Crystal record: ScCu5Au4 (C2/m)

This crystal was modelled from TiAu9 (C2/m; itself a constructed crystal) by replacing 55.6% of the Au by Cu in an ordered pattern, then replacing Ti by Sc.

Structure relaxed by r2SCAN in the program VASP. Relaxed separately: the machine-learned potential SevenNet-0.

Computing times, on virtual CPUs of a shared Intel Xeon server
Method | k-points | One run
r2SCAN (VASP) | 10×10×4 | not given
r2SCAN (GPAW) | 10×10×4 | 9 min on 8 CPUs
SevenNet-0 | n/a | under 1 s on 1 CPU
One run is the wall time to compute the 10-atom cell from scratch, at fixed geometry with those k-points, plus any analysis of its bands, orbitals and charges, which differs between methods.

The density of states is a broadened average over interpolated bands, and can be 20% or more from the value at the Fermi level itself.

Method | Formation energy (eV/atom) | Volume per atom (Å³) | Bulk modulus (GPa) | Density of states at E_F (states/eV per atom)
r2SCAN | −0.202 | 14.82 | n/a | 0.33
SevenNet-0 | −0.192 | 15.31 | 124 | n/a

It has no band gap in r2SCAN.

At 0 K, SevenNet-0 finds it unstable, with imaginary vibration in a supercell of 80 atoms (down to 41i cm⁻¹).

The crystal is monoclinic (C2/m). Its primitive cell in JSON:
{"lattice_angstrom": [[4.16, -1.9994, -0.1357], [4.16, 1.9994, -0.1357], [-0.5038, 0.0, 8.9232]], "species": ["Sc", "Cu", "Cu", "Cu", "Cu", "Cu", "Au", "Au", "Au", "Au"], "fractional": [[0.0, 0.0, 0.0], [0.5, 0.5, 0.5], [0.0998, 0.0998, 0.3059], [0.9002, 0.9002, 0.6941], [0.2995, 0.2995, 0.8922], [0.7005, 0.7005, 0.1078], [0.1999, 0.1999, 0.5991], [0.8001, 0.8001, 0.4009], [0.3988, 0.3988, 0.1941], [0.6012, 0.6012, 0.8059]]}